Relaxed surfaces of TaV2C (P4/nmm)

Miller indices refer to the conventional cell with roughly a = 3.1 Å, c = 10.6 Å. A slab's termination, or an adsorbate's site, needn't be the most stable one. Unless it was free, the lattice is the bulk crystal's, which may come from another functional.

A (001) slab (4 C, 4 Ta and 8 V atoms), relaxed in r2SCAN with the first 4 atoms held:
16
Lattice="4.4132 0 0 0 4.4231 0 0 0 23.2028" pbc="T T F"
V 1.103 0 10.224
V 3.31 2.212 10.224
V 3.31 0 11.545
V 1.103 2.212 11.545
V 1.103 0 7.414
V 3.31 2.212 7.414
V 3.31 0 8.773
V 1.103 2.212 8.773
Ta 1.103 0 13.42
Ta 3.31 2.212 13.42
C 3.31 0 13.576
C 1.103 2.212 13.576
Ta 3.31 0 15.609
Ta 1.103 2.212 15.609
C 1.103 0 15.769
C 3.31 2.212 15.769

A (001) slab (4 C, 4 Ta and 8 V atoms), relaxed in r2SCAN with the first 8 atoms held:
16
Lattice="4.4132 0 0 0 4.4231 0 0 0 23.2028" pbc="T T F"
C 1.103 0 6.183
C 3.31 2.212 6.183
Ta 3.31 0 6.344
Ta 1.103 2.212 6.344
C 3.31 0 8.377
C 1.103 2.212 8.377
Ta 1.103 0 8.533
Ta 3.31 2.212 8.533
V 3.31 0 10.412
V 1.103 2.212 10.412
V 1.103 0 11.707
V 3.31 2.212 11.707
V 3.31 0 13.168
V 1.103 2.212 13.168
V 1.103 0 14.524
V 3.31 2.212 14.524

A (001) slab with O added as an adsorbate (8 C, 1 O, 8 Ta and 16 V atoms), relaxed in r2SCAN with the first 16 atoms held:
33
Lattice="4.4132 4.4231 0 -4.4132 4.4231 0 0 0 23.2028" pbc="T T F"
C -1.103 2.212 6.183
C -3.31 4.423 6.183
C 1.103 4.423 6.183
C -1.103 6.635 6.183
Ta 1.103 2.212 6.344
Ta -1.103 4.423 6.344
Ta 3.31 4.423 6.344
Ta 1.103 6.635 6.344
C 1.103 2.212 8.377
C -1.103 4.423 8.377
C 3.31 4.423 8.377
C 1.103 6.635 8.377
Ta -1.103 2.212 8.533
Ta -3.31 4.423 8.533
Ta 1.103 4.423 8.533
Ta -1.103 6.635 8.533
V 1.103 2.212 10.408
V -1.103 4.423 10.415
V 3.31 4.423 10.415
V 1.103 6.635 10.427
V -1.123 2.212 11.712
V -3.31 4.404 11.712
V 1.103 4.442 11.712
V -1.084 6.635 11.712
V 1.103 2.212 13.023
V -1.103 4.423 13.193
V 3.31 4.423 13.193
V 1.103 6.635 13.263
V -0.96 2.212 14.555
V 1.103 4.277 14.556
V -3.31 4.569 14.556
V -1.246 6.635 14.555
O 1.103 2.212 15.089
